Relaxed structures: I4/mmm TiAl3(112) on F-43m AlP(110)

3 cells of TiAl3(112) on 4 of AlP(110), with [1-10] along [001]; the film is strained by +1.9% and +1.2% in the plane and −0.3% along its normal. The learned potential PET-MAD placed the film on the substrate, for up to three pairs of terminations. DFT then relaxed up to 6 Å on each side of the interface, with the rest of the substrate held and the rest of the film rigid, and the same atoms of each slab alone.

The strained slab of I4/mmm TiAl3(112) alone (54 Al and 18 Ti atoms), relaxed in r2SCAN+rVV10:
72
Lattice="0 5.4636 0 -15.4534 0 0 0 0 25.6" pbc="T T F"
Al -11.958 2.246 7.042
Al -6.807 2.246 7.042
Al -1.655 2.246 7.042
Al -14.358 0.829 7.126
Al -9.207 0.829 7.126
Al -4.056 0.829 7.126
Al -14.359 3.662 7.126
Al -9.208 3.662 7.126
Al -4.057 3.662 7.126
Ti -11.739 4.977 7.2
Ti -6.588 4.977 7.2
Ti -1.437 4.977 7.2
Ti -10.304 2.245 9.323
Ti -5.153 2.245 9.323
Ti -0.002 2.245 9.323
Al -12.867 0.865 9.387
Al -7.716 0.865 9.387
Al -2.564 0.865 9.387
Al -12.867 3.625 9.387
Al -7.716 3.625 9.387
Al -2.564 3.625 9.387
Al -15.427 4.977 9.422
Al -10.275 4.977 9.422
Al -5.124 4.977 9.422
Al -11.389 0.886 11.66
Al -6.238 0.886 11.66
Al -1.087 0.886 11.66
Al -13.97 2.244 11.657
Al -8.819 2.244 11.657
Al -3.668 2.244 11.657
Al -11.389 3.604 11.661
Al -6.238 3.604 11.661
Al -1.087 3.604 11.661
Ti -13.967 4.975 11.659
Ti -8.816 4.975 11.659
Ti -3.664 4.975 11.659
Al -15.073 0.872 13.936
Al -9.922 0.872 13.936
Al -4.771 0.872 13.936
Ti -12.499 2.244 13.934
Ti -7.348 2.244 13.934
Ti -2.197 2.244 13.934
Al -15.073 3.617 13.935
Al -9.922 3.617 13.935
Al -4.77 3.617 13.935
Al -12.502 4.976 13.932
Al -7.351 4.976 13.932
Al -2.2 4.976 13.932
Al -13.6 0.886 16.205
Al -8.449 0.886 16.205
Al -3.297 0.886 16.205
Al -11.045 2.246 16.163
Al -5.894 2.246 16.163
Al -0.742 2.246 16.163
Al -13.601 3.606 16.205
Al -8.45 3.606 16.205
Al -3.298 3.606 16.205
Ti -11.011 4.977 16.25
Ti -5.859 4.977 16.25
Ti -0.708 4.977 16.25
Ti -14.739 2.244 18.408
Ti -9.588 2.244 18.408
Ti -4.436 2.244 18.408
Al -12.087 0.92 18.463
Al -6.936 0.92 18.463
Al -1.784 0.92 18.463
Al -12.087 3.571 18.461
Al -6.936 3.571 18.461
Al -1.785 3.571 18.461
Al -14.507 4.977 18.515
Al -9.356 4.977 18.515
Al -4.205 4.977 18.515
